Relaxed structures: P-3m1 MgCl2(0001) on Fm-3m Be2C(111)

3 cells of MgCl2(0001) on 4 of Be2C(111), with [01-10] along [10-1]; the film is strained by −2.3% and −2.3% in the plane and +2.9% along its normal. The learned potential PET-MAD placed the film on the substrate, for up to three pairs of terminations. DFT then relaxed up to 6 Å on each side of the interface, with the rest of the substrate held and the rest of the film rigid, and the same atoms of each slab alone.

The interface (64 Be, 32 C, 24 Cl and 12 Mg atoms), relaxed in r2SCAN+rVV10:
132
Lattice="6.1166 0 0 -3.0583 5.2971 0 0 0 56" pbc="T T F"
Be 1.53 0.885 7.025
Be 4.588 0.885 7.025
Be 0 3.534 7.025
Be 3.059 3.534 7.025
C 0.001 1.767 7.498
C 3.06 1.767 7.498
C -1.528 4.415 7.498
C 1.531 4.415 7.498
Be 0.001 0.002 8.119
Be 3.059 0.002 8.119
Be -1.528 2.65 8.119
Be 1.53 2.65 8.119
Be 0.001 1.767 9.374
Be 3.059 1.767 9.374
Be -1.528 4.415 9.374
Be 1.53 4.415 9.374
C 0 0.001 10.011
C 3.058 0.001 10.011
C -1.529 2.649 10.011
C 1.529 2.649 10.011
Be 1.53 0.883 10.62
Be 4.588 0.883 10.62
Be 0 3.532 10.62
Be 3.059 3.532 10.62
Be 0 0 11.862
Be 3.058 0 11.862
Be -1.529 2.649 11.862
Be 1.529 2.649 11.862
C 1.529 0.883 12.486
C 4.587 0.883 12.486
C 0 3.531 12.486
C 3.058 3.531 12.486
Be 0 1.766 13.11
Be 3.058 1.766 13.11
Be -1.529 4.414 13.11
Be 1.529 4.414 13.11
Be 1.529 0.883 14.359
Be 4.587 0.883 14.359
Be 0 3.531 14.359
Be 3.058 3.531 14.359
C 0 1.766 14.983
C 3.058 1.766 14.983
C -1.529 4.414 14.983
C 1.529 4.414 14.983
Be 0 0 15.607
Be 3.058 0 15.607
Be -1.529 2.649 15.607
Be 1.529 2.649 15.607
Be 0 1.766 16.856
Be 3.058 1.766 16.856
Be -1.529 4.414 16.856
Be 1.529 4.414 16.856
C 0 0 17.48
C 3.058 0 17.48
C -1.529 2.649 17.48
C 1.529 2.649 17.48
Be 1.529 0.883 18.104
Be 4.587 0.883 18.104
Be 0 3.531 18.104
Be 3.058 3.531 18.104
Be 0 0 19.353
Be 3.058 0 19.353
Be -1.529 2.649 19.353
Be 1.529 2.649 19.353
C 1.529 0.883 19.977
C 4.587 0.883 19.977
C 0 3.531 19.977
C 3.058 3.531 19.977
Be 0 1.766 20.601
Be 3.058 1.766 20.601
Be -1.529 4.414 20.601
Be 1.529 4.414 20.601
Be 1.529 0.883 21.845
Be 4.587 0.883 21.845
Be 0 3.532 21.845
Be 3.058 3.531 21.844
C 0 1.766 22.47
C 3.058 1.767 22.468
C -1.53 4.414 22.468
C 1.53 4.414 22.468
Be 0 0 23.082
Be 3.058 0 23.083
Be -1.529 2.649 23.082
Be 1.529 2.649 23.082
Be 0 1.766 24.363
Be 3.058 1.768 24.361
Be -1.531 4.413 24.361
Be 1.531 4.413 24.361
C 0 0 24.994
C 3.058 0 24.982
C -1.529 2.648 24.994
C 1.528 2.649 24.994
Be 1.53 0.883 25.456
Be 4.586 0.882 25.456
Be -0.001 3.533 25.456
Be 3.058 3.532 25.473
Cl 0.017 1.748 28.534
Cl 3.076 3.514 28.529
Cl 0.018 5.279 28.548
Mg 4.097 1.748 29.937
Mg 1.035 3.512 29.937
Mg -2.022 5.282 29.937
Cl 2.057 1.752 31.335
Cl -1.005 3.513 31.335
Cl 2.059 5.277 31.335
Cl 0.027 1.747 34.435
Cl 3.085 3.513 34.435
Cl 0.027 5.278 34.435
Mg 4.105 1.748 35.835
Mg 1.047 3.514 35.835
Mg -2.012 5.279 35.835
Cl 2.065 1.747 37.235
Cl -0.993 3.513 37.235
Cl 2.065 5.279 37.235
Cl 0.027 1.747 40.451
Cl 3.085 3.513 40.451
Cl 0.027 5.278 40.451
Mg 4.105 1.748 41.851
Mg 1.047 3.514 41.851
Mg -2.012 5.279 41.851
Cl 2.065 1.747 43.251
Cl -0.993 3.513 43.251
Cl 2.065 5.279 43.251
Cl 0.03 1.749 46.348
Cl 3.088 3.515 46.348
Cl 0.03 5.28 46.348
Mg 4.107 1.751 47.744
Mg 1.049 3.517 47.744
Mg -2.01 5.282 47.744
Cl 2.069 1.749 49.151
Cl -0.99 3.515 49.151
Cl 2.069 5.28 49.151

The strained slab of P-3m1 MgCl2(0001) alone (24 Cl and 12 Mg atoms), relaxed in r2SCAN+rVV10:
36
Lattice="6.1166 0 0 -3.0583 5.2971 0 0 0 34.56" pbc="T T F"
Cl 0.043 1.741 6.982
Cl 3.101 3.508 6.976
Cl 0.043 5.272 6.981
Mg 4.12 1.744 8.387
Mg 1.064 3.511 8.39
Mg -1.993 5.277 8.383
Cl 2.083 1.744 9.785
Cl -0.978 3.508 9.782
Cl 2.087 5.276 9.783
Cl 0.044 1.744 12.868
Cl 3.102 3.509 12.868
Cl 0.044 5.275 12.868
Mg 4.122 1.745 14.268
Mg 1.063 3.51 14.268
Mg -1.995 5.276 14.268
Cl 2.082 1.744 15.668
Cl -0.976 3.51 15.668
Cl 2.082 5.275 15.668
Cl 0.044 1.744 18.884
Cl 3.102 3.509 18.884
Cl 0.044 5.275 18.884
Mg 4.122 1.745 20.284
Mg 1.063 3.51 20.284
Mg -1.995 5.276 20.284
Cl 2.082 1.744 21.684
Cl -0.976 3.51 21.684
Cl 2.082 5.275 21.684
Cl 0.047 1.746 24.781
Cl 3.105 3.511 24.781
Cl 0.047 5.277 24.781
Mg 4.124 1.748 26.177
Mg 1.065 3.514 26.177
Mg -1.993 5.279 26.177
Cl 2.086 1.746 27.584
Cl -0.973 3.511 27.584
Cl 2.085 5.277 27.584
